Relaxed point defects in Zn2Sn2SbP3 (C2)

Each is one defect in a periodic cell, named by the atoms that it adds and removes. Nearby atoms may have rearranged, and its site needn't be the most stable one. Unless it was free, the lattice is the bulk crystal's, which may come from another functional.

One Zn vacancy (P24Sb8Sn16Zn15), relaxed in r2SCAN+rVV10:
63
Lattice="-5.1873 0 10.375 2.5936 -11.567 -5.1875 18.1466 -23.1341 -10.3778" pbc="T T T"
P 19.32 -30.138 -12.902
Sn 17.583 -31.899 -12.078
Zn 13.771 -26.005 -11.095
Sb 18.117 -27.531 -10.376
Zn 15.947 -23.068 -9.663
Zn 16.013 -28.95 -9.646
P 14.293 -27.352 -9.18
P 14.271 -21.498 -9.132
Sn 12.285 -22.866 -8.385
P 16.808 -24.313 -7.797
P 10.302 -21.402 -7.761
Sn 14.921 -31.554 -7.209
Sn 14.873 -25.849 -7.207
Sn 8.404 -17.116 -7.211
P 12.93 -24.395 -6.424
P 12.975 -18.707 -6.383
P 6.406 -15.765 -6.377
Zn 11.186 -25.986 -5.897
Zn 11.191 -20.183 -5.927
Sb 15.518 -33.327 -5.171
Sb 15.533 -27.61 -5.188
Sb 9.054 -18.88 -5.194
Sb 9.058 -13.102 -5.186
Zn 6.946 -14.437 -4.455
Zn 13.391 -28.938 -4.422
Zn 13.268 -23.223 -4.423
P 11.7 -27.315 -3.976
P 11.71 -21.513 -3.99
P 5.203 -12.871 -3.978
Sn 9.701 -22.885 -3.152
Sn 9.694 -17.13 -3.151
Sn 3.159 -8.363 -3.186
Sn 3.241 -14.247 -3.135
P 7.749 -21.39 -2.583
P 7.754 -15.622 -2.574
Sn 12.31 -25.768 -2.036
Sn 5.792 -17.148 -2.033
Sn 5.767 -11.364 -2.011
P 10.31 -24.426 -1.208
P 10.305 -18.66 -1.202
P 3.812 -15.779 -1.188
P 3.766 -9.889 -1.173
Zn 8.573 -20.215 -0.692
Zn 2.091 -5.783 -0.72
Sb 1.517 -11.089 -0.523
Sb 6.459 -18.864 0.017
Sb 6.469 -13.084 0.017
Zn 4.366 -14.451 0.704
Zn 4.316 -8.56 0.786
P 2.621 -12.86 1.233
P 2.539 -7.087 1.221
Sn 0.573 -8.751 1.7
Sn 0.631 -14.271 2.021
Sn 7.148 -17.159 2.069
P -1.228 -7.045 2.534
P 5.174 -15.632 2.595
Sn 3.189 -11.301 3.217
P 1.21 -9.924 3.965
Zn -0.49 -5.829 4.413
Zn -0.466 -11.489 4.499
Zn 1.745 -8.654 5.902
P 0.024 -7.083 6.4
P -3.847 -1.114 7.776
